Cs6K4AgAuBi4 (C2/m)

Cs6K4AgAuBi4 was built from Cs3K2AuAs2 (R-3m; itself a constructed crystal) by replacing As by Bi, then replacing 50% of the Au by Ag in an ordered pattern.

How was it computed?
VASP relaxed the cell in r2SCAN, with PBE PAW potentials (K_sv, Ag, Cs_sv, Au, Bi_d), a 450 eV cutoff, Gaussian smearing of 0.02 eV. That geometry also served for the hybrid HSE06 (VASP).

Computing times, on virtual CPUs of a shared AMD EPYC server
Method | k-points | One run
r2SCAN (VASP) | 4×4×2 | not given
r2SCAN (GPAW) | 4×4×2 | 14 min on 8 CPUs
MGGAC (VASP) | 4×4×2 | not given
PBEsol0 (VASP) | 2×2×1 | not given
HSE06 (VASP) | 2×2×1 | not given
One run is the wall time to compute the 16-atom cell from scratch, at fixed geometry with those k-points, plus any analysis of its bands, orbitals and charges, which differs between methods.

Spin-orbit coupling is left out of the properties listed below, though the crystal holds Bi.

Where are the atoms?
The crystal is monoclinic (C2/m). Its primitive cell in fractional coordinates:
a, b, c = 6.342, 10.661, 10.988 Å; α, β, γ = 99.86°, 90°, 107.3°
K 0.5735 0.1471 0.8569
K 0.0721 0.1441 0.3581
K 0.4279 0.8559 0.1419
K 0.9265 0.8529 0.6431
Bi 0.8881 0.7762 0.296
Bi 0.3883 0.7766 0.7965
Bi 0.1117 0.2234 0.7035
Bi 0.6119 0.2238 0.204
Cs 0.9997 0.9993 0.9971
Cs 0.5003 0.0007 0.5029
Cs 0.7929 0.5857 0.9344
Cs 0.2939 0.5877 0.428
Cs 0.2061 0.4123 0.072
Cs 0.7071 0.4143 0.5656
Ag 0.25 0.5 0.75
Au 0.75 0.5 0.25

What is known of its stability?
At 0 K, the machine-learned potential PET-MAD-S 1.6 finds no imaginary vibration in a supercell of 32 atoms.

What does the calculation predict?
Property | Method and value
Band gap (eV) | r2SCAN gives 0.91, HSE06 gives 1.00
Formation energy (eV/atom) | r2SCAN gives −0.532
Volume per atom (Å³) | r2SCAN gives 43.61
Harmonic-mean electron mass (m_e) | r2SCAN gives 0.169

In r2SCAN the gap is indirect; the valence edge is mainly Bi p. LDA in the program VASP disagrees on the band gap, giving 0.33 eV. MGGAC in the program VASP disagrees on the band gap, giving 1.56 eV.